Computed properties of Be4IrIn (F-43m)

This crystal was derived from Be4IrAl (F-43m; itself a constructed crystal) by replacing Al by In.

Structure relaxed by r2SCAN in the program VASP. Also run on that structure: the hybrid HSE06 (VASP). Relaxed separately: PBEsol (Quantum ESPRESSO).

Computing times, on virtual CPUs of a shared Intel Xeon server
Method | k-points | One run
r2SCAN (VASP) | 8×8×8 | not given
PBEsol (Quantum ESPRESSO) | 8×8×8 | 57 s on 1 CPU
MS-B86bl (VASP) | 8×8×8 | not given
MS2 (GPAW) | 8×8×8 | not given
CAM-B3LYP (VASP) | 4×4×4 | not given
HSE06 (VASP) | 4×4×4 | not given
One run is the wall time to compute the 6-atom cell from scratch, at fixed geometry with those k-points, plus any analysis of its bands, orbitals and charges, which differs between methods.

Spin-orbit coupling is left out of the properties listed below, though the crystal holds Ir.

Band gap (eV): r2SCAN gives 0.23, HSE06 gives 0.44, PBEsol gives 0.14
Formation energy (eV/atom): r2SCAN gives −0.282, PBEsol gives −0.249
Volume per atom (Å³): r2SCAN gives 10.69, PBEsol gives 10.54
Bulk modulus (GPa): PBEsol gives 176
Shear modulus (GPa): PBEsol gives 111
Debye temperature from elasticity (K): PBEsol gives 528

CAM-B3LYP typically makes a semiconductor's gap 2.5 eV too wide. The hybrid CAM-B3LYP in the program VASP disagrees on the band gap, giving 2.57 eV. The machine-learned potential SevenNet-0+D3(BJ) disagrees on the shear modulus, giving 72 GPa.

At 0 K, r2SCAN finds no imaginary vibration at the zone centre.

The crystal is cubic (F-43m). Its primitive cell in JSON:
{"lattice_angstrom": [[0.0, 3.1775, 3.1775], [3.1775, 0.0, 3.1775], [3.1775, 3.1775, 0.0]], "species": ["Be", "Be", "Be", "Be", "In", "Ir"], "fractional": [[0.3738, 0.8786, 0.3738], [0.3738, 0.3738, 0.8786], [0.3738, 0.3738, 0.3738], [0.8786, 0.3738, 0.3738], [0.75, 0.75, 0.75], [0.0, 0.0, 0.0]]}